Relaxed structures from a DFT study of CHCHCHCHCHC adsorbed on N/Ti-terminated TiN(100)

They can include metastable forms and reference structures, such as a clean host or a free molecule. Learned potentials proposed many of the starting structures, and made any amorphous part.

A slab (C6H5N48Ti48), relaxed in rev-vdW-DF2 with the first 48 atoms held:
107
Lattice="10.7848 0 0 -4.148 9.9552 0 0 0 25" pbc="T T F"
N 0.01 0 6
Ti 2.084 0.415 6
N 4.158 0.83 6
Ti 6.232 1.244 6
N 8.306 1.659 6
Ti -0.405 2.074 6
N 1.669 2.489 6
Ti 3.743 2.904 6
N 5.817 3.318 6
Ti 7.891 3.733 6
N -0.82 4.148 6
Ti 1.254 4.563 6
N 3.328 4.978 6
Ti 5.402 5.392 6
N 7.476 5.807 6
Ti -1.234 6.222 6
N 0.84 6.637 6
Ti 2.914 7.052 6
N 4.988 7.466 6
Ti 7.062 7.881 6
N -1.649 8.296 6
Ti 0.425 8.711 6
N 2.499 9.126 6
Ti 4.573 9.54 6
Ti 0.01 0 8.115
N 2.084 0.415 8.115
Ti 4.158 0.83 8.115
N 6.232 1.244 8.115
Ti 8.306 1.659 8.115
N -0.405 2.074 8.115
Ti 1.669 2.489 8.115
N 3.743 2.904 8.115
Ti 5.817 3.318 8.115
N 7.891 3.733 8.115
Ti -0.82 4.148 8.115
N 1.254 4.563 8.115
Ti 3.328 4.978 8.115
N 5.402 5.392 8.115
Ti 7.476 5.807 8.115
N -1.234 6.222 8.115
Ti 0.84 6.637 8.115
N 2.914 7.052 8.115
Ti 4.988 7.466 8.115
N 7.062 7.881 8.115
Ti -1.649 8.296 8.115
N 0.425 8.711 8.115
Ti 2.499 9.126 8.115
N 4.573 9.54 8.115
Ti 2.095 0.42 10.207
N 4.162 0.825 10.245
Ti 6.235 1.209 10.208
N 8.308 1.657 10.242
Ti -0.399 2.079 10.208
N 1.671 2.485 10.232
Ti 3.755 2.897 10.229
Ti 7.871 3.751 10.232
N -0.825 4.144 10.239
Ti 1.255 4.558 10.215
N 3.327 4.983 10.242
Ti -1.258 6.208 10.225
N 0.831 6.639 10.243
Ti 2.923 7.09 10.23
N 4.984 7.463 10.24
Ti 7.045 7.851 10.231
N -1.647 8.294 10.244
Ti 0.46 8.725 10.219
Ti 4.537 9.511 10.215
N -4.139 9.951 10.238
N 5.82 3.316 10.268
Ti 5.413 5.401 10.26
N 7.474 5.808 10.258
N 2.496 9.128 10.25
Ti 0.029 0.006 12.221
Ti 4.146 0.821 12.241
Ti 8.331 1.638 12.232
Ti 1.661 2.463 12.226
Ti -0.809 4.132 12.23
Ti 3.214 4.939 12.219
Ti 0.812 6.652 12.233
Ti -1.658 8.305 12.229
Ti 5.853 3.237 12.332
N 7.941 3.698 12.326
Ti 7.543 5.815 12.323
N 2.872 7.043 12.323
Ti 4.968 7.577 12.274
N 4.594 9.563 12.311
N 2.085 0.41 12.381
N 6.226 1.252 12.374
N -0.399 2.064 12.376
N 3.731 2.9 12.378
N 1.241 4.557 12.392
N -1.231 6.224 12.394
N 7.065 7.896 12.36
N 0.413 8.708 12.382
N 5.34 5.452 12.454
Ti 2.485 9.127 12.505
C 5.854 4.88 13.624
H 4.04 6.917 14.085
C 2.946 9.265 14.611
C 6.301 5.606 14.739
C 4.682 7.506 14.761
H 6.621 0.132 15.175
C 5.821 6.869 15.217
C 3.987 8.663 15.273
H 6.949 5.051 15.427
H 6.373 7.317 16.052
H 4.328 9.037 16.252

A slab (C6H5N48Ti48), relaxed in rev-vdW-DF2 with the first 48 atoms held:
107
Lattice="10.7848 0 0 -4.148 9.9552 0 0 0 25" pbc="T T F"
N 0.01 0 6
Ti 2.084 0.415 6
N 4.158 0.83 6
Ti 6.232 1.244 6
N 8.306 1.659 6
Ti -0.405 2.074 6
N 1.669 2.489 6
Ti 3.743 2.904 6
N 5.817 3.318 6
Ti 7.891 3.733 6
N -0.82 4.148 6
Ti 1.254 4.563 6
N 3.328 4.978 6
Ti 5.402 5.392 6
N 7.476 5.807 6
Ti -1.234 6.222 6
N 0.84 6.637 6
Ti 2.914 7.052 6
N 4.988 7.466 6
Ti 7.062 7.881 6
N -1.649 8.296 6
Ti 0.425 8.711 6
N 2.499 9.126 6
Ti 4.573 9.54 6
Ti 0.01 0 8.115
N 2.084 0.415 8.115
Ti 4.158 0.83 8.115
N 6.232 1.244 8.115
Ti 8.306 1.659 8.115
N -0.405 2.074 8.115
Ti 1.669 2.489 8.115
N 3.743 2.904 8.115
Ti 5.817 3.318 8.115
N 7.891 3.733 8.115
Ti -0.82 4.148 8.115
N 1.254 4.563 8.115
Ti 3.328 4.978 8.115
N 5.402 5.392 8.115
Ti 7.476 5.807 8.115
N -1.234 6.222 8.115
Ti 0.84 6.637 8.115
N 2.914 7.052 8.115
Ti 4.988 7.466 8.115
N 7.062 7.881 8.115
Ti -1.649 8.296 8.115
N 0.425 8.711 8.115
Ti 2.499 9.126 8.115
N 4.573 9.54 8.115
Ti 2.101 0.421 10.226
Ti 6.23 1.266 10.245
Ti -0.405 2.07 10.196
N 1.674 2.491 10.238
Ti 3.78 2.889 10.24
Ti 7.864 3.713 10.235
N -0.822 4.147 10.24
Ti 1.26 4.561 10.211
N 3.329 4.976 10.239
Ti 5.406 5.362 10.211
N 7.479 5.806 10.238
Ti -1.23 6.222 10.206
N 0.842 6.638 10.239
Ti 2.913 7.061 10.219
N 4.989 7.465 10.237
Ti 7.061 7.881 10.207
N -1.646 8.296 10.238
Ti 0.442 8.732 10.245
Ti 4.546 9.559 10.233
N -4.138 9.953 10.235
N 4.166 0.831 10.255
N 8.304 1.661 10.266
N 5.818 3.315 10.257
N 2.495 9.133 10.261
Ti 1.653 2.504 12.224
Ti -0.811 4.165 12.229
Ti 3.31 4.984 12.235
Ti 7.495 5.821 12.228
Ti 0.831 6.628 12.228
Ti 5.004 7.463 12.221
Ti -1.652 8.277 12.227
Ti -4.12 9.939 12.223
Ti 4.041 0.82 12.313
Ti 8.399 1.676 12.329
N 3.712 2.909 12.324
N 0.41 8.684 12.348
Ti 2.52 9.029 12.317
N 4.615 9.507 12.324
N 2.061 0.407 12.4
N 6.181 1.273 12.41
N -0.4 2.08 12.389
N 7.904 3.756 12.381
N 1.252 4.562 12.381
N 5.407 5.419 12.356
N -1.231 6.221 12.38
N 2.917 7.042 12.401
N 7.067 7.877 12.376
Ti 5.795 3.442 12.453
C 6.882 1.026 13.602
C 6.293 0.211 14.557
C 5.457 3.476 14.587
C 4.836 0.22 14.773
H 0.182 9.215 14.927
C 4.109 1.357 15.043
H 5.782 4.391 15.115
H 3.066 1.187 15.344
C 4.639 2.69 15.325
H 2.766 9.765 15.368
H 4.29 3.041 16.313

A slab (C6H5N48Ti48), relaxed in rev-vdW-DF2 with the first 48 atoms held:
107
Lattice="10.7848 0 0 -4.148 9.9552 0 0 0 25" pbc="T T F"
N 0.01 0 6
Ti 2.084 0.415 6
N 4.158 0.83 6
Ti 6.232 1.244 6
N 8.306 1.659 6
Ti -0.405 2.074 6
N 1.669 2.489 6
Ti 3.743 2.904 6
N 5.817 3.318 6
Ti 7.891 3.733 6
N -0.82 4.148 6
Ti 1.254 4.563 6
N 3.328 4.978 6
Ti 5.402 5.392 6
N 7.476 5.807 6
Ti -1.234 6.222 6
N 0.84 6.637 6
Ti 2.914 7.052 6
N 4.988 7.466 6
Ti 7.062 7.881 6
N -1.649 8.296 6
Ti 0.425 8.711 6
N 2.499 9.126 6
Ti 4.573 9.54 6
Ti 0.01 0 8.115
N 2.084 0.415 8.115
Ti 4.158 0.83 8.115
N 6.232 1.244 8.115
Ti 8.306 1.659 8.115
N -0.405 2.074 8.115
Ti 1.669 2.489 8.115
N 3.743 2.904 8.115
Ti 5.817 3.318 8.115
N 7.891 3.733 8.115
Ti -0.82 4.148 8.115
N 1.254 4.563 8.115
Ti 3.328 4.978 8.115
N 5.402 5.392 8.115
Ti 7.476 5.807 8.115
N -1.234 6.222 8.115
Ti 0.84 6.637 8.115
N 2.914 7.052 8.115
Ti 4.988 7.466 8.115
N 7.062 7.881 8.115
Ti -1.649 8.296 8.115
N 0.425 8.711 8.115
Ti 2.499 9.126 8.115
N 4.573 9.54 8.115
Ti 2.085 0.415 10.205
N 4.159 0.823 10.24
Ti 6.236 1.229 10.209
N 8.309 1.655 10.245
Ti -0.404 2.077 10.21
N 1.668 2.494 10.236
Ti 3.759 2.906 10.225
Ti 7.875 3.747 10.235
N -0.82 4.15 10.248
Ti 1.25 4.595 10.226
N 3.329 4.977 10.23
Ti 5.412 5.39 10.236
Ti -1.226 6.224 10.231
Ti 2.905 7.055 10.205
N 4.985 7.458 10.247
Ti 7.049 7.86 10.238
N -1.65 8.296 10.241
Ti 0.442 8.69 10.223
Ti 4.557 9.515 10.237
N -4.142 9.953 10.241
N 5.822 3.314 10.267
N 7.481 5.808 10.264
N 0.83 6.641 10.256
N 2.496 9.125 10.255
Ti 0.018 0 12.231
Ti 4.142 0.837 12.227
Ti 8.328 1.634 12.234
Ti 1.66 2.471 12.225
Ti -0.797 4.152 12.243
Ti 3.228 4.945 12.21
N 2.911 7.03 12.194
Ti -1.659 8.306 12.23
Ti 5.87 3.24 12.337
N 7.949 3.701 12.327
Ti 7.542 5.822 12.312
Ti 4.947 7.565 12.295
N 0.37 8.749 12.297
Ti 2.467 9.094 12.326
N 2.077 0.42 12.378
N 6.227 1.238 12.405
N -0.397 2.071 12.376
N 3.731 2.9 12.375
N 1.249 4.565 12.41
N 5.335 5.414 12.398
N -1.234 6.235 12.413
N 7.063 7.895 12.366
N 4.573 9.553 12.408
Ti 0.869 6.704 12.459
C 5.838 4.904 13.616
H 3.508 5.917 14.411
C 1.544 7.7 14.378
C 3.893 6.924 14.633
C 6.07 5.778 14.674
H 0.828 8.428 14.796
C 5.259 6.978 14.865
C 2.834 7.891 14.851
H 5.691 7.859 15.357
H 6.722 5.456 15.494
H 3.086 8.74 15.506

A slab (C6H5N48Ti48), relaxed in rev-vdW-DF2 with the first 48 atoms held:
107
Lattice="10.7848 0 0 -4.148 9.9552 0 0 0 25" pbc="T T F"
N 0.01 0 6
Ti 2.084 0.415 6
N 4.158 0.83 6
Ti 6.232 1.244 6
N 8.306 1.659 6
Ti -0.405 2.074 6
N 1.669 2.489 6
Ti 3.743 2.904 6
N 5.817 3.318 6
Ti 7.891 3.733 6
N -0.82 4.148 6
Ti 1.254 4.563 6
N 3.328 4.978 6
Ti 5.402 5.392 6
N 7.476 5.807 6
Ti -1.234 6.222 6
N 0.84 6.637 6
Ti 2.914 7.052 6
N 4.988 7.466 6
Ti 7.062 7.881 6
N -1.649 8.296 6
Ti 0.425 8.711 6
N 2.499 9.126 6
Ti 4.573 9.54 6
Ti 0.01 0 8.115
N 2.084 0.415 8.115
Ti 4.158 0.83 8.115
N 6.232 1.244 8.115
Ti 8.306 1.659 8.115
N -0.405 2.074 8.115
Ti 1.669 2.489 8.115
N 3.743 2.904 8.115
Ti 5.817 3.318 8.115
N 7.891 3.733 8.115
Ti -0.82 4.148 8.115
N 1.254 4.563 8.115
Ti 3.328 4.978 8.115
N 5.402 5.392 8.115
Ti 7.476 5.807 8.115
N -1.234 6.222 8.115
Ti 0.84 6.637 8.115
N 2.914 7.052 8.115
Ti 4.988 7.466 8.115
N 7.062 7.881 8.115
Ti -1.649 8.296 8.115
N 0.425 8.711 8.115
Ti 2.499 9.126 8.115
N 4.573 9.54 8.115
Ti 2.07 0.415 10.24
N 4.165 0.829 10.235
Ti 6.258 1.253 10.217
N 8.306 1.662 10.242
Ti -0.42 2.048 10.23
Ti 3.737 2.907 10.228
N 5.819 3.317 10.239
Ti 7.893 3.695 10.216
N -0.823 4.146 10.243
Ti 1.259 4.554 10.221
N 3.329 4.977 10.241
Ti 5.402 5.382 10.209
N 7.476 5.802 10.239
Ti -1.235 6.236 10.218
N 0.843 6.631 10.239
Ti 2.914 7.044 10.218
N 4.987 7.471 10.242
Ti 7.063 7.907 10.231
N -1.65 8.299 10.243
Ti 0.416 8.707 10.227
N 2.502 9.121 10.244
Ti 4.564 9.579 10.2
N 0.007 0.002 10.269
N 1.666 2.489 10.262
Ti 4.271 0.839 12.209
Ti 5.819 3.337 12.234
Ti -0.841 4.149 12.233
Ti 3.341 4.98 12.236
Ti 7.464 5.801 12.225
Ti 0.858 6.623 12.233
Ti 4.987 7.447 12.228
Ti -1.623 8.2 12.237
Ti 2.511 9.102 12.237
Ti 10.704 0.003 12.344
N -0.419 2.11 12.27
Ti 1.653 2.569 12.302
N 2.184 0.402 12.446
N 6.233 1.247 12.374
N 3.754 2.896 12.383
N 7.879 3.748 12.367
N 1.252 4.563 12.396
N 5.402 5.394 12.383
N -1.236 6.21 12.391
N 2.918 7.046 12.383
N 7.062 7.872 12.379
N 0.437 8.705 12.385
N 4.563 9.522 12.354
Ti 8.253 1.667 12.481
C 1.449 0.606 13.614
H 10.003 0.185 14.547
C 8.507 1.699 14.612
C 1.916 1.251 14.75
H 2.996 1.456 14.831
C 9.633 1.087 15.07
H 8.168 2.561 15.218
C 1.13 1.657 15.892
C -0.232 1.609 16.053
H 1.7 2.155 16.681
H -0.66 2.136 16.913

A slab (C6H5N48Ti48), relaxed in rev-vdW-DF2 with the first 48 atoms held:
107
Lattice="10.7848 0 0 -4.148 9.9552 0 0 0 25" pbc="T T F"
N 0.01 0 6
Ti 2.084 0.415 6
N 4.158 0.83 6
Ti 6.232 1.244 6
N 8.306 1.659 6
Ti -0.405 2.074 6
N 1.669 2.489 6
Ti 3.743 2.904 6
N 5.817 3.318 6
Ti 7.891 3.733 6
N -0.82 4.148 6
Ti 1.254 4.563 6
N 3.328 4.978 6
Ti 5.402 5.392 6
N 7.476 5.807 6
Ti -1.234 6.222 6
N 0.84 6.637 6
Ti 2.914 7.052 6
N 4.988 7.466 6
Ti 7.062 7.881 6
N -1.649 8.296 6
Ti 0.425 8.711 6
N 2.499 9.126 6
Ti 4.573 9.54 6
Ti 0.01 0 8.115
N 2.084 0.415 8.115
Ti 4.158 0.83 8.115
N 6.232 1.244 8.115
Ti 8.306 1.659 8.115
N -0.405 2.074 8.115
Ti 1.669 2.489 8.115
N 3.743 2.904 8.115
Ti 5.817 3.318 8.115
N 7.891 3.733 8.115
Ti -0.82 4.148 8.115
N 1.254 4.563 8.115
Ti 3.328 4.978 8.115
N 5.402 5.392 8.115
Ti 7.476 5.807 8.115
N -1.234 6.222 8.115
Ti 0.84 6.637 8.115
N 2.914 7.052 8.115
Ti 4.988 7.466 8.115
N 7.062 7.881 8.115
Ti -1.649 8.296 8.115
N 0.425 8.711 8.115
Ti 2.499 9.126 8.115
N 4.573 9.54 8.115
N -0.001 -0.001 10.238
Ti 2.095 0.443 10.213
Ti 6.209 1.216 10.238
N 8.305 1.657 10.244
Ti -0.38 2.085 10.22
Ti 3.721 2.869 10.219
N 5.82 3.318 10.235
Ti 7.907 3.737 10.208
N -0.812 4.141 10.246
Ti 1.258 4.531 10.204
N 3.334 4.981 10.23
Ti 5.414 5.401 10.202
N 7.482 5.805 10.233
Ti -1.219 6.211 10.227
Ti 2.89 7.078 10.226
N 4.984 7.465 10.237
Ti 7.066 7.877 10.215
N -1.649 8.299 10.241
Ti 4.543 9.529 10.219
N 4.153 0.822 10.262
N 1.667 2.489 10.264
N 0.839 6.638 10.266
Ti 0.432 8.731 10.257
N 2.49 9.129 10.265
Ti 10.763 0.006 12.222
Ti 8.296 1.665 12.232
Ti 5.846 3.335 12.219
Ti -0.826 4.131 12.245
Ti 3.361 4.976 12.208
Ti 7.477 5.789 12.226
Ti 5.001 7.456 12.226
Ti -1.753 8.275 12.218
N 2.027 0.378 12.266
Ti 4.103 0.976 12.328
N 3.785 2.982 12.292
Ti 0.865 6.543 12.326
N 2.963 7.022 12.313
Ti 2.567 9.135 12.328
N 6.23 1.263 12.377
N -0.416 2.065 12.387
Ti 1.652 2.453 12.435
N 7.898 3.732 12.381
N 1.26 4.555 12.397
N 5.415 5.394 12.37
N -1.238 6.215 12.38
N 7.051 7.874 12.39
N 4.571 9.543 12.393
N 0.339 8.798 12.546
C 0.911 8.159 13.64
C 2.684 2.047 14.334
H -1.061 9.897 14.427
C 3.443 0.946 14.701
H 3.099 2.98 14.77
C 1.562 8.695 14.756
H 2.204 7.955 15.254
C 4.694 0.988 15.41
C 1.499 9.954 15.45
H 4.919 1.921 15.943
H 6.5 0.178 16.113
